Relaxed structures: F-43m BeS(110) on R-3m RbHoO2(10-14)

3 cells of BeS(110) on 2 of RbHoO2(10-14), with [1-10] along [1-210]; the film is strained by +4.1% and +0.2% in the plane and −1.1% along its normal. The learned potential PET-MAD placed the film on the substrate, for up to three pairs of terminations. DFT then relaxed up to 6 Å on each side of the interface, with the rest of the substrate held and the rest of the film rigid, and the same atoms of each slab alone.

The interface (33 Be, 16 Ho, 32 O, 16 Rb and 33 S atoms), relaxed in r2SCAN+rVV10:
130
Lattice="3.4455 0 0 0 15.1989 0 0 0 51.84" pbc="T T F"
Rb 1.731 4.194 6.76
Rb 1.731 11.794 6.76
O 3.442 6.556 7.056
O 3.442 14.156 7.056
Ho 1.721 0.349 7.321
Ho 1.721 7.948 7.321
O 3.443 1.918 7.428
O 3.443 9.517 7.428
O 1.721 0.527 9.5
O 1.721 8.127 9.5
Ho 3.444 2.07 9.707
Rb 0.003 5.758 9.71
Ho 3.444 9.67 9.707
Rb 0.003 13.357 9.71
O 1.721 3.526 9.992
O 1.721 11.125 9.992
O 0 2.098 12.05
O 0 9.698 12.05
Ho 1.723 3.588 12.301
Rb 1.723 7.388 12.301
Ho 1.723 11.188 12.301
Rb 1.723 14.988 12.301
O 0 5.078 12.553
O 0 12.678 12.553
O 1.723 3.661 14.592
O 1.723 11.26 14.592
Rb 0 1.351 14.844
Ho 0 5.151 14.844
Rb 0 8.95 14.844
Ho 0 12.75 14.844
O 1.723 6.641 15.096
O 1.723 14.24 15.096
O 0 5.223 17.134
O 0 12.822 17.134
Rb 1.723 2.913 17.386
Ho 1.723 6.713 17.386
Rb 1.723 10.512 17.386
Ho 1.723 14.312 17.386
O 0 0.603 17.638
O 0 8.203 17.638
O 1.723 6.785 19.676
O 1.723 14.384 19.676
Ho 0 0.675 19.928
Rb 0 4.475 19.928
Ho 0 8.275 19.928
Rb 0 12.075 19.928
O 1.723 2.165 20.18
O 1.723 9.765 20.18
O 0 0.75 22.198
O 0.001 8.362 22.213
Ho 1.723 9.781 22.429
Ho 1.723 2.19 22.508
Rb 1.723 6.022 22.471
O 0.001 3.727 22.723
Rb 1.723 13.818 22.669
O 0.001 11.312 22.766
O 1.724 9.915 24.722
O 1.724 2.331 24.756
Ho 0.001 3.867 24.92
Ho 0.002 11.271 24.884
O 1.724 5.251 25.138
Rb 0.001 7.496 25.177
O 1.725 12.769 25.298
Rb 0.001 0.638 26.155
Be 1.725 12.915 26.766
S 0.003 12.952 27.809
S 0.004 3.511 27.919
S 0.005 8.592 28.065
Be 1.726 4.519 28.256
Be 1.728 9.527 28.544
S 1.728 0.95 29.59
Be 0.005 2.12 29.694
S 1.727 6.015 29.677
Be 0.004 7.237 29.711
Be 0.004 12.252 29.763
S 1.727 11.027 29.859
Be 1.729 14.914 31.29
S 0.003 3.467 31.393
Be 1.726 4.692 31.43
S 0.004 8.488 31.435
S 0.007 13.607 31.367
Be 1.727 9.736 31.502
S 1.728 0.923 33.104
Be 0.004 2.185 33.103
S 1.728 5.99 33.104
Be 0.004 7.251 33.103
S 1.728 11.056 33.104
Be 0.004 12.318 33.103
S 0.005 3.457 34.805
Be 1.727 4.718 34.805
S 0.005 8.523 34.805
Be 1.727 9.785 34.805
S 0.005 13.589 34.805
Be 1.727 14.851 34.805
S 1.728 0.923 36.506
Be 0.004 2.185 36.506
S 1.728 5.99 36.506
Be 0.004 7.251 36.506
S 1.728 11.056 36.506
Be 0.004 12.318 36.506
S 0.005 3.457 38.208
Be 1.727 4.718 38.207
S 0.005 8.523 38.208
Be 1.727 9.785 38.207
S 0.005 13.589 38.208
Be 1.727 14.851 38.207
S 1.728 0.923 39.909
Be 0.004 2.185 39.909
S 1.728 5.99 39.909
Be 0.004 7.251 39.909
S 1.728 11.056 39.909
Be 0.004 12.318 39.909
S 0.004 3.45 41.606
Be 1.727 4.713 41.582
S 0.004 8.516 41.606
Be 1.727 9.779 41.582
S 0.004 13.583 41.606
Be 1.727 14.846 41.582
S 1.73 0.927 43.299
Be 0.007 2.18 43.339
S 1.73 5.993 43.299
Be 0.007 7.246 43.339
S 1.73 11.06 43.299
Be 0.007 12.313 43.339
Be 1.726 4.369 44.559
Be 1.726 9.435 44.559
Be 1.726 14.501 44.559
S 0.004 3.416 45.042
S 0.004 8.482 45.042
S 0.004 13.548 45.042

The strained slab of F-43m BeS(110) alone (33 Be and 33 S atoms), relaxed in r2SCAN+rVV10:
66
Lattice="3.4455 0 0 0 15.1989 0 0 0 30.24" pbc="T T F"
S 0.008 3.412 6.576
S 0.008 8.478 6.577
S 0.009 13.545 6.577
Be 1.731 4.375 7.034
Be 1.731 9.441 7.035
Be 1.732 14.508 7.036
S 1.731 0.914 8.316
Be 0.008 2.169 8.266
S 1.73 5.979 8.316
Be 0.008 7.234 8.267
S 1.731 11.046 8.316
Be 0.008 12.301 8.267
S 0.008 3.431 10.019
Be 1.731 4.698 10.037
S 0.008 8.497 10.019
Be 1.731 9.765 10.037
S 0.008 13.564 10.019
Be 1.731 14.831 10.037
S 1.731 0.908 11.717
Be 0.007 2.169 11.717
S 1.731 5.974 11.717
Be 0.007 7.236 11.717
S 1.731 11.04 11.717
Be 0.007 12.302 11.717
S 0.008 3.441 13.419
Be 1.73 4.703 13.419
S 0.008 8.507 13.419
Be 1.73 9.769 13.419
S 0.008 13.574 13.419
Be 1.73 14.835 13.419
S 1.731 0.908 15.12
Be 0.007 2.169 15.12
S 1.731 5.974 15.12
Be 0.007 7.236 15.12
S 1.731 11.04 15.12
Be 0.007 12.302 15.12
S 0.008 3.441 16.821
Be 1.73 4.703 16.821
S 0.008 8.507 16.821
Be 1.73 9.769 16.821
S 0.008 13.574 16.821
Be 1.73 14.835 16.821
S 1.731 0.908 18.523
Be 0.007 2.169 18.523
S 1.731 5.974 18.523
Be 0.007 7.236 18.523
S 1.731 11.04 18.523
Be 0.007 12.302 18.523
S 0.008 3.434 20.22
Be 1.73 4.697 20.196
S 0.008 8.501 20.22
Be 1.73 9.764 20.196
S 0.008 13.567 20.22
Be 1.73 14.83 20.196
S 1.733 0.911 21.913
S 1.733 5.978 21.913
S 1.733 11.044 21.913
Be 0.01 2.164 21.953
Be 0.01 7.231 21.953
Be 0.01 12.297 21.953
Be 1.73 4.353 23.173
Be 1.73 9.419 23.173
Be 1.73 14.486 23.173
S 0.007 3.4 23.655
S 0.007 8.466 23.655
S 0.007 13.532 23.655
